Relaxed crystal structures

Cs3CeF6 (Fm-3m), relaxed in r2SCAN+U:
{"group": "Fm-3m", "cell": {"a": 10.177}, "sites": [["Cs", "4a", 0, 0, 0], ["Cs", "8c", 0.25, 0.25, 0.25], ["Ce", "4b", 0.5, 0.5, 0.5], ["F", "24e", 0.2755, 0, 0]]}

Cs2NaCeF6 (Fm-3m), relaxed in r2SCAN+U:
{"group": "Fm-3m", "cell": {"a": 9.208}, "sites": [["Na", "4a", 0, 0, 0], ["Cs", "8c", 0.25, 0.25, 0.25], ["Ce", "4b", 0.5, 0.5, 0.5], ["F", "24e", 0.2509, 0, 0]]}

Rb2NaCeF6 (Fm-3m), relaxed in r2SCAN+U:
{"group": "Fm-3m", "cell": {"a": 9.048}, "sites": [["Na", "4a", 0, 0, 0], ["Rb", "8c", 0.25, 0.25, 0.25], ["Ce", "4b", 0.5, 0.5, 0.5], ["F", "24e", 0.2482, 0, 0]]}

Rb2CeF6 (Fm-3m), relaxed in r2SCAN+U:
{"group": "Fm-3m", "cell": {"a": 9.028}, "sites": [["Rb", "8c", 0.25, 0.25, 0.25], ["Ce", "4b", 0.5, 0.5, 0.5], ["F", "24e", 0.262, 0, 0]]}

Cs2CeCuF6 (Fm-3m), relaxed in r2SCAN+U:
{"group": "Fm-3m", "cell": {"a": 9.112}, "sites": [["Cu", "4a", 0, 0, 0], ["Cs", "8c", 0.25, 0.25, 0.25], ["Ce", "4b", 0.5, 0.5, 0.5], ["F", "24e", 0.2478, 0, 0]]}

CsCeYbF6 (F-43m), relaxed in r2SCAN+U:
{"group": "F-43m", "cell": {"a": 9.214}, "sites": [["Yb", "4a", 0, 0, 0], ["Cs", "4c", 0.25, 0.25, 0.25], ["Ce", "4b", 0.5, 0.5, 0.5], ["F", "24f", 0.2472, 0, 0]]}

CsCaCeF6 (F-43m), relaxed in r2SCAN+U:
{"group": "F-43m", "cell": {"a": 9.134}, "sites": [["Ca", "4a", 0, 0, 0], ["Cs", "4c", 0.25, 0.25, 0.25], ["Ce", "4b", 0.5, 0.5, 0.5], ["F", "24f", 0.2474, 0, 0]]}

NaTl2CeF6 (Fm-3m), relaxed in r2SCAN+U:
{"group": "Fm-3m", "cell": {"a": 9.006}, "sites": [["Na", "4a", 0, 0, 0], ["Tl", "8c", 0.25, 0.25, 0.25], ["Ce", "4b", 0.5, 0.5, 0.5], ["F", "24e", 0.2472, 0, 0]]}
